Relaxed structures from a DFT study of the etch step *HfF4 + HF(g) → *HfF4-F + H (on 1 O) (HF splitting its H-F bond) on fluorinated monoclinic HfO2(-111), with 18.3 F per nm²

They can include metastable forms and reference structures, such as a clean host or a free molecule. Learned potentials proposed many of the starting structures, and made any amorphous part.

A slab (F49HHf36O48), relaxed in r2SCAN+rVV10 with the first 48 atoms held:
134
Lattice="11.8704 0 0 -4.9449 11.0328 0 0 0 25" pbc="T T F"
F 9.338 1.95 6.002
F 3.736 5.632 6
F -1.868 9.308 6
F 6.496 1.331 6.55
F 0.893 5.012 6.549
F 7.156 8.689 6.55
F 2.478 2.904 6.79
F 8.741 6.584 6.793
F 3.136 10.257 6.793
F -0.059 2.375 6.91
F 6.208 6.051 6.912
F 0.603 9.726 6.913
F 7.902 3.656 7.112
F 2.297 7.333 7.113
F -3.308 11.009 7.113
F 10.588 0.273 7.436
F 4.982 3.952 7.436
F -0.624 7.63 7.437
O 4.238 0.622 7.831
Hf 9.644 2.478 7.787
O -1.368 4.301 7.831
Hf 4.039 6.155 7.787
O 4.898 7.978 7.832
Hf -1.566 9.832 7.787
Hf 6.326 0.195 8.047
Hf 0.721 3.875 8.045
Hf 6.986 7.552 8.046
Hf 3.796 2.488 8.232
Hf -1.809 6.166 8.234
Hf 4.457 9.844 8.233
F 8.348 0.873 8.5
F 2.743 4.551 8.499
F -2.862 8.229 8.502
Hf 0.484 0.349 8.714
Hf 6.749 4.027 8.713
Hf 1.143 7.705 8.713
F 1.806 2.053 8.871
O 5.873 2.157 8.941
F 8.072 5.729 8.873
O 0.267 5.835 8.941
F 2.467 9.407 8.875
O 6.533 9.512 8.942
O -0.677 2.062 9.205
O 5.588 5.74 9.205
O -0.017 9.419 9.206
O 8.494 3.226 9.455
O 2.889 6.904 9.455
O -2.716 10.583 9.456
O 3.812 2.914 10.184
O -1.79 6.59 10.169
O 4.469 10.273 10.167
O 6.594 0.209 10.485
O 1.006 3.881 10.495
O 7.259 7.549 10.463
O 0.211 0.255 10.814
O 6.477 3.93 10.818
O 0.873 7.606 10.815
Hf 5.493 1.981 11.112
Hf -0.095 5.65 11.092
Hf 6.162 9.322 11.08
O 4.867 7.774 11.25
O 4.208 0.421 11.295
Hf -0.29 2.317 11.29
O -1.397 4.102 11.262
Hf 5.975 5.992 11.292
Hf 0.369 9.669 11.295
O 9.636 1.687 11.535
Hf 8.532 3.472 11.512
O 4.031 5.366 11.544
Hf 2.925 7.152 11.514
O -1.576 9.033 11.522
Hf -2.686 10.808 11.506
Hf 8.348 0.131 11.71
Hf 2.755 3.813 11.749
Hf -2.865 7.485 11.705
O 1.779 1.839 11.984
O 8.032 5.534 11.984
O 2.409 9.211 11.993
O 7.255 1.907 12.333
O 1.647 5.585 12.344
O -3.977 9.244 12.304
O -1.168 6.545 12.635
O 5.092 10.205 12.628
O 4.429 2.868 12.69
O -0.249 2.589 13.332
O 6.018 6.278 13.343
O 0.386 9.908 13.36
O 8.898 3.721 13.621
O 3.327 7.433 13.601
O -2.348 10.969 13.608
O -3.221 7.323 13.85
O 3.041 10.969 13.839
F 0.161 0.06 13.911
O 2.366 3.622 13.896
F 6.425 3.781 13.89
F 0.84 7.415 13.949
Hf 1.479 1.751 14.041
Hf 7.762 5.46 14.072
Hf 2.151 9.124 14.094
F 5.556 1.205 14.307
F -0.111 4.913 14.318
F 6.174 8.591 14.327
Hf -1.156 6.968 14.577
Hf 5.114 10.624 14.567
Hf 7.585 1.912 14.724
Hf 4.491 3.29 14.657
Hf 1.918 5.576 14.769
Hf -3.659 9.282 14.752
O 9.677 1.471 14.896
O 4.017 5.164 14.953
Hf 4.862 6.994 15.022
O -1.566 8.832 15.004
Hf -0.739 10.666 15.019
Hf -1.387 3.312 15.053
F 3.289 1.692 15.155
F -2.361 5.514 15.374
F 3.911 9.187 15.392
F 0.369 2.131 15.675
F 6.607 5.789 15.682
F 0.994 9.545 15.712
F 6.026 2.842 15.939
F 8.458 3.327 15.949
F 2.714 7.078 15.898
F 0.159 6.57 16.025
F 6.477 10.249 16
F -2.831 10.724 15.957
F 7.496 0.73 16.216
F 8.045 8.122 16.242
F 1.715 4.48 16.279
F 4.575 0.422 16.766
F -1.013 3.87 16.816
F 5.185 7.504 16.81
F 3.879 3.053 17.027
H 4.161 2.173 17.243

A slab (F49HHf36O48), relaxed in r2SCAN+rVV10 with the first 48 atoms held:
134
Lattice="11.8704 0 0 -4.9449 11.0328 0 0 0 25" pbc="T T F"
F 9.338 1.95 6.002
F 3.736 5.632 6
F -1.868 9.308 6
F 6.496 1.331 6.55
F 0.893 5.012 6.549
F 7.156 8.689 6.55
F 2.478 2.904 6.79
F 8.741 6.584 6.793
F 3.136 10.257 6.793
F -0.059 2.375 6.91
F 6.208 6.051 6.912
F 0.603 9.726 6.913
F 7.902 3.656 7.112
F 2.297 7.333 7.113
F -3.308 11.009 7.113
F 10.588 0.273 7.436
F 4.982 3.952 7.436
F -0.624 7.63 7.437
O 4.238 0.622 7.831
Hf 9.644 2.478 7.787
O -1.368 4.301 7.831
Hf 4.039 6.155 7.787
O 4.898 7.978 7.832
Hf -1.566 9.832 7.787
Hf 6.326 0.195 8.047
Hf 0.721 3.875 8.045
Hf 6.986 7.552 8.046
Hf 3.796 2.488 8.232
Hf -1.809 6.166 8.234
Hf 4.457 9.844 8.233
F 8.348 0.873 8.5
F 2.743 4.551 8.499
F -2.862 8.229 8.502
Hf 0.484 0.349 8.714
Hf 6.749 4.027 8.713
Hf 1.143 7.705 8.713
F 1.806 2.053 8.871
O 5.873 2.157 8.941
F 8.072 5.729 8.873
O 0.267 5.835 8.941
F 2.467 9.407 8.875
O 6.533 9.512 8.942
O -0.677 2.062 9.205
O 5.588 5.74 9.205
O -0.017 9.419 9.206
O 8.494 3.226 9.455
O 2.889 6.904 9.455
O -2.716 10.583 9.456
O 3.811 2.911 10.186
O -1.791 6.587 10.175
O 4.473 10.276 10.166
O 6.597 0.207 10.485
O 1.012 3.89 10.511
O 7.263 7.556 10.48
O 0.213 0.256 10.818
O 6.472 3.93 10.82
O 0.877 7.601 10.818
Hf 5.498 1.979 11.12
Hf -0.118 5.657 11.109
Hf 6.168 9.328 11.086
O 4.211 0.418 11.284
Hf -0.283 2.324 11.305
O -1.399 4.098 11.253
Hf 5.979 5.992 11.295
O 4.864 7.779 11.252
Hf 0.366 9.668 11.288
Hf 8.531 3.469 11.515
O 4.023 5.363 11.54
Hf 2.936 7.156 11.487
O -1.581 9.035 11.514
Hf -2.684 10.817 11.51
O 9.646 1.687 11.551
Hf 8.35 0.136 11.708
Hf 2.768 3.783 11.747
Hf -2.851 7.48 11.73
O 1.771 1.846 12
O 8.032 5.526 11.977
O 2.424 9.207 11.981
O 7.254 1.908 12.331
O -3.976 9.251 12.331
O 1.647 5.581 12.373
O 5.081 10.204 12.627
O 4.427 2.846 12.699
O -1.153 6.541 12.665
O 6.022 6.289 13.331
O 0.383 9.87 13.343
O -0.221 2.646 13.352
O 8.901 3.729 13.611
O 3.255 7.373 13.596
O -2.345 11.009 13.583
O 3.031 10.972 13.845
F 0.125 0.094 13.905
O 2.378 3.608 13.93
F 6.429 3.754 13.944
O -3.244 7.309 13.858
Hf 1.49 1.737 14.086
Hf 7.749 5.452 14.065
F 0.811 7.391 14.115
Hf 2.135 9.125 14.075
F 5.568 1.183 14.322
F 6.148 8.598 14.307
F -0.064 5.007 14.474
Hf 2.034 5.631 14.548
Hf 5.084 10.65 14.565
Hf 4.496 3.284 14.696
Hf -1.216 6.994 14.667
Hf -3.694 9.308 14.717
Hf 7.571 1.908 14.763
O 4.059 5.198 14.803
O 9.671 1.504 14.891
Hf 4.877 7.025 15.044
O -1.642 8.888 14.964
Hf -0.746 10.67 15.024
Hf -1.387 3.347 15.051
F 3.322 1.68 15.225
F 3.914 9.147 15.35
F -2.406 5.479 15.376
F 0.387 2.194 15.698
F 6.583 5.803 15.677
F 1.025 9.559 15.687
F 8.404 3.345 15.943
F 2.739 7.035 15.885
F -2.995 10.834 15.868
F 5.956 2.787 16.005
F 6.395 10.251 16.006
F 7.527 0.712 16.239
F 8.002 8.156 16.216
F 1.716 4.704 16.284
F -0.234 6.81 16.301
H 2.791 4.044 16.748
F 4.443 0.105 16.835
F 3.662 3.542 16.767
F -1.069 3.832 16.845
F 5.168 7.475 16.847
